Relaxed structures from a DFT study of these cases:
- the reaction Hf* + Cl* + CH3SH(g) → Hf(SCH3)* + HCl(g) at a top Hf atom (originally bonded to 4 O and 3 Cl) on chlorinated monoclinic HfO2(-111), with 9.2 Cl per nm²
- the reaction Hf(SCH3)* + 3 Cl* → Hf vacancy + HfCl3(SCH3)(g) at a top Hf atom (originally bonded to 4 O and 3 Cl) on chlorinated monoclinic HfO2(-111), with 9.2 Cl per nm²
- the reaction Hf* + 4 Cl* → Hf vacancy + HfCl4(g) at a top Hf atom (originally bonded to 4 O and 3 Cl) on chlorinated monoclinic HfO2(-111), with 9.2 Cl per nm²
- the reaction Hf* + 4 Cl* + CH3SH(g) → Hf vacancy + HfCl3(SCH3)(g) + HCl(g) at a top Hf atom (originally bonded to 4 O and 3 Cl) on chlorinated monoclinic HfO2(-111), with 9.2 Cl per nm²
- a top Hf atom (originally bonded to 4 O and 3 Cl) carrying 1 SCH3 (the surface has 1 Cl fewer) on chlorinated monoclinic HfO2(-111), with 9.2 Cl per nm²

They can include metastable forms and reference structures, such as a clean host or a free molecule. Learned potentials proposed many of the starting structures, and made any amorphous part.

A slab (1 C, 23 Cl, 3 H, 36 Hf, 60 O and 1 S atoms), relaxed in r2SCAN+rVV10 with the first 42 atoms held:
124
Lattice="11.8704 0 0 -4.9449 11.0328 0 0 0 30" pbc="T T F"
Cl 4.511 2.11 6
Cl -1.092 5.788 6.001
Cl 5.171 9.465 6
Cl -0.351 2.509 6.469
Cl 5.913 6.187 6.468
Cl 0.31 9.863 6.469
Cl 7.944 3.608 6.684
Cl 2.34 7.286 6.684
Cl -3.265 10.963 6.684
Cl 7.888 0.628 6.99
Cl 2.283 4.305 6.99
Cl -3.322 7.982 6.99
O 10.39 0.469 8.192
Hf 9.594 2.335 8.177
O 4.785 4.146 8.191
Hf 3.989 6.012 8.177
O -0.821 7.824 8.192
Hf -1.616 9.69 8.177
Hf 3.752 2.41 8.281
Hf -1.853 6.087 8.281
Hf 4.413 9.765 8.281
O 4.139 0.48 8.472
O -1.466 4.158 8.473
O 4.799 7.835 8.473
Hf 6.124 0.074 8.667
Hf 0.519 3.752 8.666
Hf 6.784 7.429 8.666
O 1.78 2.051 8.759
O 8.045 5.729 8.76
O 2.44 9.406 8.759
Hf 0.452 0.42 8.874
Hf 6.717 4.098 8.874
Hf 1.112 7.775 8.874
O 5.896 2.092 9.122
O 0.29 5.77 9.121
O 6.556 9.447 9.121
O -0.585 2.196 9.509
O 5.681 5.873 9.509
O 0.076 9.551 9.509
O 8.383 2.891 9.671
O 2.777 6.569 9.671
O -2.828 10.246 9.671
O 3.761 2.922 10.388
O -1.845 6.597 10.388
O 4.419 10.277 10.39
O 6.624 0.192 10.748
O 1.019 3.868 10.746
O 7.283 7.544 10.748
O 0.229 0.289 10.984
O 6.494 3.968 10.985
O 0.888 7.643 10.985
Hf 5.439 2.032 11.284
Hf -0.166 5.708 11.282
Hf 6.097 9.39 11.286
O 4.19 0.409 11.445
O -1.414 4.086 11.449
O 4.852 7.765 11.454
Hf -0.274 2.315 11.623
Hf 5.992 5.994 11.624
Hf 0.386 9.671 11.617
Hf 8.526 3.478 11.667
Hf 2.922 7.154 11.667
Hf -2.684 10.831 11.668
O 9.672 1.693 11.831
O 4.068 5.368 11.831
O -1.537 9.045 11.831
Hf 8.429 0.064 11.984
Hf 2.825 3.739 11.979
Hf -2.783 7.417 11.979
O 1.756 1.821 12.29
O 8.018 5.497 12.298
O 2.412 9.175 12.291
O 7.239 1.915 12.514
O 1.632 5.583 12.515
O -3.971 9.263 12.513
O 4.496 2.838 12.887
O -1.104 6.518 12.885
O 5.155 10.201 12.886
O -0.122 2.912 13.642
O 0.532 10.264 13.637
O 6.143 6.584 13.651
O 3.23 7.256 13.748
O -2.347 10.946 13.749
O 8.847 3.588 13.753
O 7.963 0.011 14.139
O 2.372 3.678 14.14
O -3.22 7.356 14.135
Hf 1.547 1.677 14.402
Hf 7.809 5.357 14.414
Hf 2.196 9.035 14.402
O 0.214 0.072 14.463
O 6.473 3.738 14.507
O 0.864 7.409 14.514
Hf 7.734 2.022 14.572
Hf 2.126 5.696 14.566
Hf -3.468 9.378 14.573
O 9.716 1.624 14.826
O 4.104 5.296 14.827
O -1.488 8.979 14.834
Hf 4.498 3.369 14.993
Hf -1.107 7.044 14.981
Hf 5.168 10.72 14.998
O 3.457 1.632 15.129
Hf -1.355 3.444 15.136
O -2.148 5.308 15.127
Hf 4.905 7.128 15.143
O 4.104 8.992 15.076
Hf -0.69 10.806 15.133
Cl 5.984 1.473 16.267
Cl 0.383 5.138 16.267
S 6.612 8.838 16.252
Cl 0.304 2.151 16.607
Cl 6.565 5.813 16.62
Cl 0.976 9.528 16.604
Cl 8.594 3.262 16.821
Cl 2.994 6.951 16.828
Cl -2.609 10.621 16.824
Cl 3.775 3.659 17.297
Cl -1.806 7.331 17.306
Cl 4.373 11.016 17.293
C 6.794 8.803 18.056
H 7.617 8.131 18.284
H 6.995 9.822 18.373
H 5.847 8.457 18.461

A slab (1 C, 23 Cl, 3 H, 36 Hf, 60 O and 1 S atoms), relaxed in r2SCAN+rVV10 with the first 42 atoms held:
124
Lattice="11.8704 0 0 -4.9449 11.0328 0 0 0 30" pbc="T T F"
Cl 4.511 2.11 6
Cl -1.092 5.788 6.001
Cl 5.171 9.465 6
Cl -0.351 2.509 6.469
Cl 5.913 6.187 6.468
Cl 0.31 9.863 6.469
Cl 7.944 3.608 6.684
Cl 2.34 7.286 6.684
Cl -3.265 10.963 6.684
Cl 7.888 0.628 6.99
Cl 2.283 4.305 6.99
Cl -3.322 7.982 6.99
O 10.39 0.469 8.192
Hf 9.594 2.335 8.177
O 4.785 4.146 8.191
Hf 3.989 6.012 8.177
O -0.821 7.824 8.192
Hf -1.616 9.69 8.177
Hf 3.752 2.41 8.281
Hf -1.853 6.087 8.281
Hf 4.413 9.765 8.281
O 4.139 0.48 8.472
O -1.466 4.158 8.473
O 4.799 7.835 8.473
Hf 6.124 0.074 8.667
Hf 0.519 3.752 8.666
Hf 6.784 7.429 8.666
O 1.78 2.051 8.759
O 8.045 5.729 8.76
O 2.44 9.406 8.759
Hf 0.452 0.42 8.874
Hf 6.717 4.098 8.874
Hf 1.112 7.775 8.874
O 5.896 2.092 9.122
O 0.29 5.77 9.121
O 6.556 9.447 9.121
O -0.585 2.196 9.509
O 5.681 5.873 9.509
O 0.076 9.551 9.509
O 8.383 2.891 9.671
O 2.777 6.569 9.671
O -2.828 10.246 9.671
O 3.759 2.919 10.39
O -1.841 6.599 10.387
O 4.419 10.278 10.389
O 6.623 0.192 10.748
O 1.019 3.867 10.747
O 7.284 7.546 10.746
O 0.229 0.288 10.985
O 6.494 3.965 10.985
O 0.889 7.644 10.987
Hf 5.436 2.035 11.285
Hf -0.162 5.706 11.282
Hf 6.097 9.387 11.282
O -1.412 4.086 11.45
O 4.191 0.409 11.453
O 4.853 7.765 11.453
Hf -0.273 2.313 11.622
Hf 5.994 5.991 11.626
Hf 0.388 9.67 11.621
Hf 8.528 3.48 11.667
Hf 2.923 7.156 11.668
Hf -2.681 10.831 11.665
O 9.672 1.692 11.83
O 4.066 5.371 11.824
O -1.537 9.043 11.833
Hf 8.429 0.062 11.981
Hf 2.825 3.741 11.984
Hf -2.782 7.41 11.975
O 1.754 1.816 12.296
O 8.024 5.499 12.285
O 2.414 9.18 12.294
O 7.241 1.909 12.516
O 1.632 5.586 12.516
O -3.974 9.26 12.513
O 4.499 2.852 12.886
O -1.109 6.507 12.887
O 5.155 10.197 12.885
O -0.126 2.895 13.643
O 6.147 6.583 13.644
O 0.535 10.259 13.643
O 3.226 7.27 13.748
O -2.369 10.934 13.748
O 8.852 3.591 13.756
O 2.363 3.674 14.138
O -3.223 7.354 14.142
O 7.97 0.004 14.151
Hf 1.549 1.676 14.412
Hf 7.82 5.364 14.422
Hf 2.21 9.031 14.413
O 0.205 0.047 14.517
O 6.475 3.741 14.479
O 0.861 7.417 14.51
Hf 7.725 2.03 14.565
Hf 2.125 5.698 14.572
Hf -3.477 9.376 14.558
O 9.707 1.62 14.813
O 4.107 5.3 14.78
O -1.495 8.977 14.827
Hf 4.498 3.377 14.997
Hf -1.104 7.043 14.981
Hf 5.157 10.726 14.991
O 3.479 1.623 15.079
Hf -1.355 3.442 15.138
Hf 4.916 7.122 15.142
O 4.12 8.99 15.132
Hf -0.689 10.797 15.137
O -2.152 5.309 15.155
Cl 6.665 8.763 16.249
Cl 5.976 1.511 16.285
Cl 0.375 5.133 16.254
Cl 0.303 2.159 16.602
S 6.402 5.638 16.634
Cl 0.995 9.557 16.607
Cl 8.624 3.223 16.842
Cl 2.952 6.942 16.796
Cl -2.627 10.628 16.808
Cl 3.577 3.623 17.244
Cl -1.733 7.361 17.315
Cl 4.518 11 17.313
H 7.476 7.221 18.149
C 7.046 6.228 18.222
H 7.812 5.522 18.533
H 6.208 6.211 18.916

A slab (1 C, 23 Cl, 3 H, 36 Hf, 60 O and 1 S atoms), relaxed in r2SCAN+rVV10 with the first 42 atoms held:
124
Lattice="11.8704 0 0 -4.9449 11.0328 0 0 0 30" pbc="T T F"
Cl 4.511 2.11 6
Cl -1.092 5.788 6.001
Cl 5.171 9.465 6
Cl -0.351 2.509 6.469
Cl 5.913 6.187 6.468
Cl 0.31 9.863 6.469
Cl 7.944 3.608 6.684
Cl 2.34 7.286 6.684
Cl -3.265 10.963 6.684
Cl 7.888 0.628 6.99
Cl 2.283 4.305 6.99
Cl -3.322 7.982 6.99
O 10.39 0.469 8.192
Hf 9.594 2.335 8.177
O 4.785 4.146 8.191
Hf 3.989 6.012 8.177
O -0.821 7.824 8.192
Hf -1.616 9.69 8.177
Hf 3.752 2.41 8.281
Hf -1.853 6.087 8.281
Hf 4.413 9.765 8.281
O 4.139 0.48 8.472
O -1.466 4.158 8.473
O 4.799 7.835 8.473
Hf 6.124 0.074 8.667
Hf 0.519 3.752 8.666
Hf 6.784 7.429 8.666
O 1.78 2.051 8.759
O 8.045 5.729 8.76
O 2.44 9.406 8.759
Hf 0.452 0.42 8.874
Hf 6.717 4.098 8.874
Hf 1.112 7.775 8.874
O 5.896 2.092 9.122
O 0.29 5.77 9.121
O 6.556 9.447 9.121
O -0.585 2.196 9.509
O 5.681 5.873 9.509
O 0.076 9.551 9.509
O 8.383 2.891 9.671
O 2.777 6.569 9.671
O -2.828 10.246 9.671
O 3.757 2.925 10.391
O -1.842 6.599 10.388
O 4.424 10.275 10.391
O 6.625 0.19 10.747
O 1.02 3.871 10.75
O 7.284 7.548 10.748
O 0.228 0.289 10.988
O 6.494 3.965 10.987
O 0.889 7.643 10.984
Hf 5.434 2.037 11.284
Hf -0.163 5.711 11.284
Hf 6.1 9.381 11.284
O 4.19 0.411 11.448
O -1.412 4.086 11.45
O 4.854 7.76 11.449
Hf -0.272 2.317 11.623
Hf 5.994 5.991 11.635
Hf 0.385 9.669 11.615
Hf 8.529 3.479 11.665
Hf 2.925 7.15 11.666
Hf -2.684 10.835 11.663
O 9.675 1.685 11.834
O 4.066 5.368 11.838
O -1.541 9.049 11.825
Hf 8.428 0.059 11.975
Hf 2.824 3.743 11.99
Hf -2.782 7.415 11.978
O 1.753 1.824 12.297
O 8.031 5.497 12.281
O 2.414 9.172 12.286
O 7.239 1.906 12.512
O 1.636 5.594 12.521
O -3.975 9.266 12.514
O 4.498 2.847 12.886
O -1.105 6.526 12.884
O 5.144 10.162 12.901
O -0.124 2.909 13.644
O 0.537 10.26 13.631
O 8.842 3.585 13.748
O 6.128 6.528 13.651
O -2.376 10.942 13.747
O 3.26 7.277 13.757
O -3.243 7.358 14.139
O 3.039 11.028 14.137
O 2.375 3.691 14.159
Hf 1.541 1.684 14.411
Hf 7.797 5.356 14.408
Hf 2.206 9.035 14.394
O 0.197 0.062 14.508
O 6.467 3.724 14.52
O 0.869 7.418 14.513
Hf 7.732 2.022 14.559
Hf 2.122 5.722 14.589
Hf -3.487 9.379 14.563
O 9.718 1.619 14.81
O -1.504 8.977 14.798
O 4.089 5.309 14.907
Hf 4.499 3.372 15.007
Hf -1.114 7.047 14.985
Hf 5.145 10.722 14.99
O 3.463 1.63 15.099
Hf -1.36 3.448 15.137
O -2.146 5.309 15.107
Hf -0.703 10.801 15.115
Hf 4.898 7.15 15.188
O 4.062 8.998 15.236
Cl 6.011 1.404 16.234
Cl 0.366 5.155 16.269
Cl 6.638 8.838 16.266
Cl 0.328 2.184 16.605
Cl 6.668 5.864 16.598
Cl 0.943 9.485 16.58
Cl 8.596 3.247 16.813
Cl -2.618 10.619 16.805
S 3.217 6.645 16.997
Cl 9.46 0.046 17.32
Cl -1.817 7.351 17.291
Cl 3.933 3.503 17.352
H 3.191 8.878 17.983
C 2.902 7.877 18.291
H 1.853 7.841 18.576
H 3.515 7.56 19.134

A slab (1 C, 23 Cl, 3 H, 36 Hf, 60 O and 1 S atoms), relaxed in r2SCAN+rVV10 with the first 42 atoms held:
124
Lattice="11.8704 0 0 -4.9449 11.0328 0 0 0 30" pbc="T T F"
Cl 4.511 2.11 6
Cl -1.092 5.788 6.001
Cl 5.171 9.465 6
Cl -0.351 2.509 6.469
Cl 5.913 6.187 6.468
Cl 0.31 9.863 6.469
Cl 7.944 3.608 6.684
Cl 2.34 7.286 6.684
Cl -3.265 10.963 6.684
Cl 7.888 0.628 6.99
Cl 2.283 4.305 6.99
Cl -3.322 7.982 6.99
O 10.39 0.469 8.192
Hf 9.594 2.335 8.177
O 4.785 4.146 8.191
Hf 3.989 6.012 8.177
O -0.821 7.824 8.192
Hf -1.616 9.69 8.177
Hf 3.752 2.41 8.281
Hf -1.853 6.087 8.281
Hf 4.413 9.765 8.281
O 4.139 0.48 8.472
O -1.466 4.158 8.473
O 4.799 7.835 8.473
Hf 6.124 0.074 8.667
Hf 0.519 3.752 8.666
Hf 6.784 7.429 8.666
O 1.78 2.051 8.759
O 8.045 5.729 8.76
O 2.44 9.406 8.759
Hf 0.452 0.42 8.874
Hf 6.717 4.098 8.874
Hf 1.112 7.775 8.874
O 5.896 2.092 9.122
O 0.29 5.77 9.121
O 6.556 9.447 9.121
O -0.585 2.196 9.509
O 5.681 5.873 9.509
O 0.076 9.551 9.509
O 8.383 2.891 9.671
O 2.777 6.569 9.671
O -2.828 10.246 9.671
O 3.756 2.927 10.388
O -1.868 6.604 10.382
O 4.444 10.272 10.406
O 6.63 0.197 10.741
O 1.014 3.848 10.742
O 7.271 7.544 10.752
O 0.25 0.301 11.007
O 6.494 3.963 10.967
O 0.874 7.645 10.996
Hf 5.445 2.02 11.257
Hf -0.184 5.701 11.276
Hf 6.11 9.374 11.292
O 4.193 0.411 11.453
O -1.415 4.073 11.465
Hf 5.957 5.968 11.547
O 4.861 7.756 11.476
Hf -0.257 2.316 11.642
Hf 0.389 9.661 11.628
Hf 8.534 3.447 11.671
Hf 2.898 7.17 11.728
Hf -2.677 10.842 11.689
O 9.686 1.673 11.833
O 4.048 5.374 11.791
O -1.554 9.052 11.828
Hf 8.408 0.067 11.973
Hf 2.825 3.765 11.997
Hf -2.778 7.439 11.982
O 7.946 5.506 12.316
O 2.431 9.202 12.265
O 1.78 1.86 12.371
O 7.261 1.93 12.496
O 1.577 5.574 12.465
O -3.975 9.278 12.541
O 4.527 2.848 12.837
O -1.181 6.477 12.882
O 5.162 10.142 12.937
O 0.483 10.156 13.61
O -0.143 2.781 13.678
O 8.935 3.592 13.766
O 3.052 7.272 13.78
O -2.368 10.969 13.783
Cl 5.66 6.446 14.077
O -3.263 7.328 14.136
O 3.07 11.007 14.096
O 2.71 3.955 14.207
Hf 7.873 5.309 14.37
Hf 2.165 9.033 14.414
Hf 1.454 1.64 14.476
O 6.553 3.793 14.538
O 0.196 0.048 14.646
Hf 7.652 1.988 14.63
Hf 1.832 5.789 14.576
O 0.739 7.571 14.599
Hf -3.448 9.36 14.637
Hf 4.609 3.166 14.905
O -1.512 8.957 14.946
Hf 5.105 10.656 14.929
O 9.72 1.55 15.004
O 0.035 5.102 15.05
Hf -1.156 6.951 15.033
O 5.746 1.425 15.067
Hf -0.671 10.913 15.118
Hf -1.357 3.543 15.178
O 3.288 1.704 15.338
O 9.473 5.31 15.511
O 3.829 9.138 15.661
Cl 6.644 8.518 16.123
Cl 1.025 9.918 16.627
Cl 0.426 2.544 16.675
S 2.841 6.566 16.828
Cl -2.672 10.577 16.849
Cl 8.352 3.029 16.865
Cl 4.797 3.961 17.138
Cl -0.971 7.149 17.421
Hf 4.157 8.611 17.629
Cl 5.098 10.93 17.607
H 1.87 4.687 17.96
C 2.206 5.671 18.279
H 1.384 6.245 18.697
Cl 5.606 7.285 18.89
H 3.026 5.566 18.985
Cl 2.663 9.076 19.332

A slab (1 C, 23 Cl, 3 H, 36 Hf, 60 O and 1 S atoms), relaxed in r2SCAN+rVV10 with the first 42 atoms held:
124
Lattice="11.8704 0 0 -4.9449 11.0328 0 0 0 30" pbc="T T F"
Cl 4.511 2.11 6
Cl -1.092 5.788 6.001
Cl 5.171 9.465 6
Cl -0.351 2.509 6.469
Cl 5.913 6.187 6.468
Cl 0.31 9.863 6.469
Cl 7.944 3.608 6.684
Cl 2.34 7.286 6.684
Cl -3.265 10.963 6.684
Cl 7.888 0.628 6.99
Cl 2.283 4.305 6.99
Cl -3.322 7.982 6.99
O 10.39 0.469 8.192
Hf 9.594 2.335 8.177
O 4.785 4.146 8.191
Hf 3.989 6.012 8.177
O -0.821 7.824 8.192
Hf -1.616 9.69 8.177
Hf 3.752 2.41 8.281
Hf -1.853 6.087 8.281
Hf 4.413 9.765 8.281
O 4.139 0.48 8.472
O -1.466 4.158 8.473
O 4.799 7.835 8.473
Hf 6.124 0.074 8.667
Hf 0.519 3.752 8.666
Hf 6.784 7.429 8.666
O 1.78 2.051 8.759
O 8.045 5.729 8.76
O 2.44 9.406 8.759
Hf 0.452 0.42 8.874
Hf 6.717 4.098 8.874
Hf 1.112 7.775 8.874
O 5.896 2.092 9.122
O 0.29 5.77 9.121
O 6.556 9.447 9.121
O -0.585 2.196 9.509
O 5.681 5.873 9.509
O 0.076 9.551 9.509
O 8.383 2.891 9.671
O 2.777 6.569 9.671
O -2.828 10.246 9.671
O 3.756 2.927 10.388
O -1.868 6.603 10.382
O 4.444 10.272 10.405
O 6.63 0.197 10.741
O 1.013 3.848 10.742
O 7.271 7.544 10.752
O 0.25 0.301 11.007
O 6.494 3.963 10.966
O 0.874 7.644 10.996
Hf 5.445 2.02 11.257
Hf -0.184 5.701 11.276
Hf 6.111 9.374 11.292
O 4.192 0.411 11.453
O -1.414 4.073 11.466
Hf 5.957 5.968 11.547
O 4.861 7.756 11.476
Hf -0.256 2.317 11.642
Hf 0.389 9.661 11.628
Hf 8.534 3.447 11.671
Hf 2.898 7.17 11.728
Hf -2.677 10.842 11.69
O 9.686 1.673 11.833
O 4.048 5.375 11.79
O -1.554 9.053 11.828
Hf 8.407 0.067 11.973
Hf 2.826 3.765 11.998
Hf -2.778 7.439 11.982
O 7.946 5.506 12.316
O 2.431 9.202 12.265
O 1.78 1.86 12.372
O 7.261 1.931 12.496
O 1.577 5.574 12.465
O -3.975 9.277 12.541
O 4.528 2.848 12.837
O -1.181 6.478 12.881
O 5.162 10.143 12.936
O 0.483 10.156 13.609
O -0.143 2.78 13.679
O 8.934 3.593 13.766
O 3.052 7.273 13.78
O -2.369 10.968 13.783
Cl 5.66 6.446 14.076
O -3.263 7.328 14.136
O 3.07 11.008 14.095
O 2.713 3.958 14.207
Hf 7.873 5.31 14.371
Hf 2.165 9.034 14.415
Hf 1.453 1.638 14.477
O 6.552 3.794 14.54
O 0.195 0.046 14.647
Hf 7.651 1.989 14.63
Hf 1.833 5.79 14.577
O 0.74 7.571 14.6
Hf -3.448 9.359 14.637
Hf 4.609 3.167 14.906
O -1.512 8.956 14.948
Hf 5.104 10.657 14.929
O 9.719 1.551 15.004
O 0.036 5.101 15.048
Hf -1.156 6.951 15.034
O 5.745 1.425 15.067
Hf -0.671 10.913 15.118
Hf -1.357 3.543 15.178
O 3.287 1.703 15.336
O 9.473 5.31 15.512
O 3.83 9.14 15.661
Cl 6.645 8.513 16.125
Cl 1.025 9.918 16.627
Cl 0.426 2.544 16.675
S 2.843 6.568 16.828
Cl -2.673 10.578 16.849
Cl 8.351 3.029 16.865
Cl 4.793 3.955 17.141
Cl -0.967 7.146 17.421
Hf 4.163 8.611 17.628
Cl 5.104 10.93 17.606
H 1.824 4.714 17.964
C 2.207 5.68 18.283
H 1.417 6.281 18.726
Cl 5.607 7.283 18.892
H 3.038 5.538 18.97
Cl 2.667 9.08 19.328

A slab (1 C, 23 Cl, 3 H, 36 Hf, 60 O and 1 S atoms), relaxed in r2SCAN+rVV10 with the first 42 atoms held:
124
Lattice="11.8704 0 0 -4.9449 11.0328 0 0 0 30" pbc="T T F"
Cl 4.511 2.11 6
Cl -1.092 5.788 6.001
Cl 5.171 9.465 6
Cl -0.351 2.509 6.469
Cl 5.913 6.187 6.468
Cl 0.31 9.863 6.469
Cl 7.944 3.608 6.684
Cl 2.34 7.286 6.684
Cl -3.265 10.963 6.684
Cl 7.888 0.628 6.99
Cl 2.283 4.305 6.99
Cl -3.322 7.982 6.99
O 10.39 0.469 8.192
Hf 9.594 2.335 8.177
O 4.785 4.146 8.191
Hf 3.989 6.012 8.177
O -0.821 7.824 8.192
Hf -1.616 9.69 8.177
Hf 3.752 2.41 8.281
Hf -1.853 6.087 8.281
Hf 4.413 9.765 8.281
O 4.139 0.48 8.472
O -1.466 4.158 8.473
O 4.799 7.835 8.473
Hf 6.124 0.074 8.667
Hf 0.519 3.752 8.666
Hf 6.784 7.429 8.666
O 1.78 2.051 8.759
O 8.045 5.729 8.76
O 2.44 9.406 8.759
Hf 0.452 0.42 8.874
Hf 6.717 4.098 8.874
Hf 1.112 7.775 8.874
O 5.896 2.092 9.122
O 0.29 5.77 9.121
O 6.556 9.447 9.121
O -0.585 2.196 9.509
O 5.681 5.873 9.509
O 0.076 9.551 9.509
O 8.383 2.891 9.671
O 2.777 6.569 9.671
O -2.828 10.246 9.671
O 3.756 2.929 10.372
O -1.862 6.612 10.389
O 4.446 10.277 10.417
O 6.637 0.195 10.74
O 1.002 3.859 10.735
O 7.275 7.552 10.76
O 0.234 0.288 10.999
O 6.493 3.965 10.967
O 0.879 7.649 10.998
Hf 5.45 2.013 11.225
Hf -0.174 5.71 11.297
Hf 6.101 9.369 11.308
O 4.198 0.415 11.449
O 4.842 7.75 11.442
O -1.418 4.076 11.464
Hf 5.963 5.975 11.545
Hf -0.271 2.307 11.63
Hf 0.391 9.665 11.63
Hf 8.531 3.453 11.671
Hf -2.683 10.846 11.683
O 9.677 1.671 11.842
O 4.062 5.36 11.831
Hf 2.891 7.146 11.752
O -1.544 9.063 11.829
Hf 8.413 0.067 11.987
Hf 2.764 3.791 11.959
Hf -2.769 7.45 11.99
O 1.765 1.85 12.315
O 7.969 5.503 12.308
O 2.446 9.186 12.274
O 7.243 1.938 12.498
O 1.579 5.587 12.494
O -3.957 9.297 12.549
O 4.5 2.846 12.802
O -1.162 6.495 12.892
O 5.157 10.128 12.964
O -0.151 2.802 13.649
O 0.512 10.168 13.611
O 8.914 3.579 13.766
O 3.077 7.233 13.818
O -2.334 11.027 13.784
Cl 5.795 6.652 13.989
O 2.55 3.814 14.098
O 3.09 11.03 14.113
O -3.214 7.347 14.152
Hf 1.498 1.708 14.44
Hf 7.893 5.334 14.361
Hf 2.186 9.031 14.386
O 0.216 0.104 14.627
Hf 7.67 2.007 14.633
O 6.518 3.86 14.562
Hf -3.422 9.391 14.645
Hf 4.587 3.155 14.747
O 0.811 7.56 14.69
Hf 1.954 5.76 14.761
O -1.46 8.987 14.897
O 9.736 1.567 15.042
Hf -1.122 6.963 15.039
Hf 5.129 10.659 14.975
O 5.747 1.466 15.062
O 0.093 5.12 15.08
Hf -0.667 10.931 15.117
Hf -1.315 3.547 15.15
O 3.312 1.739 15.402
O -2.353 5.291 15.461
O 3.756 9.134 15.708
Cl 6.654 8.678 16.129
Cl 4.101 4.972 16.293
Cl 0.445 2.56 16.668
Cl 1.072 10.024 16.666
Cl 8.251 3.059 16.869
Cl -2.602 10.576 16.857
S 1.938 6.921 17.241
Cl -1.426 7.26 17.407
Cl 4.886 10.988 17.624
Hf 3.583 8.826 17.736
H 1.267 5.055 18.556
H 3.029 5.333 18.734
C 2.051 5.801 18.669
Cl 5.133 7.427 18.735
H 1.859 6.399 19.558
Cl 2.436 9.546 19.642

A molecule (1 C, 3 Cl, 3 H, 1 Hf and 1 S atoms), relaxed in r2SCAN+rVV10:
9
pbc="F F F"
Hf 0.117 0.07 1.406
Cl 1.443 -1.825 1.238
Cl -2.122 -0.532 1.462
Cl 0.683 1.308 3.261
S 0.501 1.459 -0.471
C -0.069 0.089 -1.554
H -0.939 0.427 -2.111
H -0.358 -0.816 -1.005
H 0.743 -0.181 -2.225
